Relaxed crystal structures

Sn2SeBr2 (R-3m), relaxed in r2SCAN+rVV10:
{"group": "R-3m", "cell": {"a": 4.26, "c": 29.514}, "sites": [["Sn", "6c", 0, 0, 0.3923], ["Se", "3a", 0, 0, 0], ["Br", "6c", 0, 0, 0.2169]]}

SnSe (Pnma), relaxed in r2SCAN+rVV10:
{"group": "Pnma", "cell": {"a": 11.528, "b": 4.121, "c": 4.576}, "sites": [["Sn", "4c", 0.1179, 0.25, 0.1161], ["Se", "4c", 0.8536, 0.25, 0.4855]]}

SnSe (R3m), relaxed in r2SCAN+rVV10:
{"group": "R3m", "cell": {"a": 4.224, "c": 10.494}, "sites": [["Sn", "3a", 0, 0, 0], ["Se", "3a", 0, 0, 0.4836]]}

SnSe (P3m1), relaxed in r2SCAN+rVV10:
{"group": "P3m1", "cell": {"a": 3.92, "c": 4.582}, "sites": [["Sn", "1a", 0, 0, 0.38], ["Se", "1b", "1/3", "2/3", 0.0416]]}

SnSe (P63mc), relaxed in r2SCAN+rVV10:
{"group": "P6_3mc", "cell": {"a": 4, "c": 8.444}, "sites": [["Sn", "2a", 0, 0, 0.1866], ["Se", "2b", "1/3", "2/3", 0.0039]]}

SnSe (Pnma), relaxed in r2SCAN+rVV10:
{"group": "Pnma", "cell": {"a": 8.518, "b": 4.101, "c": 6.164}, "sites": [["Sn", "4c", 0.1149, 0.25, 0.8228], ["Se", "4c", 0.1678, 0.25, 0.3799]]}

SnGeSeS (R3m), relaxed in r2SCAN+rVV10:
{"group": "R3m", "cell": {"a": 3.977, "c": 20.995}, "sites": [["S", "3a", 0, 0, 0], ["Sn", "3a", 0, 0, 0.7344], ["Se", "3a", 0, 0, 0.5102], ["Ge", "3a", 0, 0, 0.2406]]}

SnSe (P-3m1), relaxed in r2SCAN+rVV10:
{"group": "P-3m1", "cell": {"a": 3.895, "c": 9.233}, "sites": [["Sn", "2d", "1/3", "2/3", 0.1643], ["Se", "2d", "2/3", "1/3", 0.3298]]}

SnGeSeS (P63mc), relaxed in r2SCAN+rVV10:
{"group": "P6_3mc", "cell": {"a": 3.83, "c": 16.04}, "sites": [["S", "2b", "1/3", "2/3", 0], ["Sn", "2b", "2/3", "1/3", 0.09], ["Se", "2a", 0, 0, 0.2616], ["Ge", "2b", "1/3", "2/3", 0.3471]]}

SnSe (P63mc), relaxed in r2SCAN+rVV10:
{"group": "P6_3mc", "cell": {"a": 4.043, "c": 16.277}, "sites": [["Se", "2b", "1/3", "2/3", 0], ["Sn", "2a", 0, 0, 0.087], ["Sn", "2b", "2/3", "1/3", 0.2283], ["Se", "2b", "1/3", "2/3", 0.3154]]}

PbSnSe2 (R3m), relaxed in r2SCAN+rVV10:
{"group": "R3m", "cell": {"a": 4.075, "c": 25.714}, "sites": [["Se", "3a", 0, 0, 0], ["Sn", "3a", 0, 0, 0.3882], ["Pb", "3a", 0, 0, 0.8232], ["Se", "3a", 0, 0, 0.2149]]}

SnSe (I4mm), relaxed in r2SCAN+rVV10:
{"group": "I4mm", "cell": {"a": 4.235, "c": 6.018}, "sites": [["Sn", "2a", 0, 0, 0], ["Se", "2a", 0, 0, 0.4762]]}

SnGeSeS (R3m), relaxed in r2SCAN:
{"group": "R3m", "cell": {"a": 3.848, "c": 24.612}, "sites": [["S", "3a", 0, 0, 0], ["Sn", "3a", 0, 0, 0.3884], ["Ge", "3a", 0, 0, 0.8104], ["Se", "3a", 0, 0, 0.1959]]}

SnSe (P63mc), relaxed in rev-vdW-DF2:
{"group": "P6_3mc", "cell": {"a": 4.074, "c": 16.23}, "sites": [["Se", "2b", "1/3", "2/3", 0], ["Sn", "2a", 0, 0, 0.0887], ["Sn", "2b", "2/3", "1/3", 0.2354], ["Se", "2b", "1/3", "2/3", 0.3245]]}

SnSe2 (P-3m1), relaxed in r2SCAN+rVV10:
{"group": "P-3m1", "cell": {"a": 3.825, "c": 6.233}, "sites": [["Sn", "1a", 0, 0, 0], ["Se", "2d", "1/3", "2/3", 0.2529]]}
